Relaxed surfaces of BaS2 (C2/c)

Miller indices refer to the conventional cell with roughly a = 9.3 Å, b = 4.7 Å, c = 9.0 Å, beta = 118.4°. A slab's termination, or an adsorbate's site, needn't be the most stable one. Unless it was free, the lattice is the bulk crystal's, which may come from another functional.

A (10-1) slab (8 Ba and 16 S atoms), relaxed in r2SCAN+rVV10:
24
Lattice="4.7393 0 0 0 9.4006 0 0 0 29.3447" pbc="T T F"
S 3.989 3.772 7.843
S 3.12 8.472 7.843
Ba 0.714 1.08 8.788
Ba 1.656 5.78 8.788
S 3.11 3.122 9.654
S 3.999 7.823 9.654
S 1.663 1.326 11.829
S 0.706 6.026 11.829
Ba 4.061 3.333 12.706
Ba 3.048 8.033 12.706
S 0.692 0.635 13.575
S 1.678 5.335 13.575
S 3.062 3.535 15.769
S 4.047 8.236 15.769
Ba 1.691 0.837 16.638
Ba 0.679 5.538 16.638
S 4.033 2.844 17.516
S 3.076 7.544 17.516
S 0.74 1.048 19.691
S 1.63 5.748 19.691
Ba 3.083 3.091 20.557
Ba 4.025 7.791 20.557
S 1.619 0.398 21.501
S 0.75 5.099 21.501

A (111) slab (10 Ba and 20 S atoms), relaxed in r2SCAN+rVV10:
30
Lattice="5.2199 0 0 -1.6659 10.0614 0 0 0 30.2779" pbc="T T F"
S 2 0.587 7.816
S 2.788 4.958 8.326
Ba -0.983 7.762 8.298
S 0.711 5.141 8.649
Ba 4.538 2.281 8.81
S 1.531 9.405 9.045
S 3.407 8.141 11.282
Ba 2.048 5.212 11.422
S 0.669 2.285 11.657
S 3.809 2.55 11.886
Ba 0.758 9.711 12.174
S -0.601 6.808 12.385
S 1.265 5.551 14.575
Ba -0.105 2.652 14.767
S 2.07 9.789 15.021
S -0.014 10.041 15.257
Ba 3.827 7.117 15.511
S 2.457 4.218 15.703
S 4.323 2.96 17.893
Ba 2.964 0.057 18.104
S -0.087 7.218 18.392
S 3.053 7.483 18.621
Ba 1.674 4.557 18.856
S 0.315 1.628 18.996
S 2.192 0.364 21.232
Ba -0.816 7.488 21.468
S 3.011 4.627 21.629
Ba 4.705 2.006 21.98
S 0.934 4.811 21.951
S 1.722 9.181 22.462
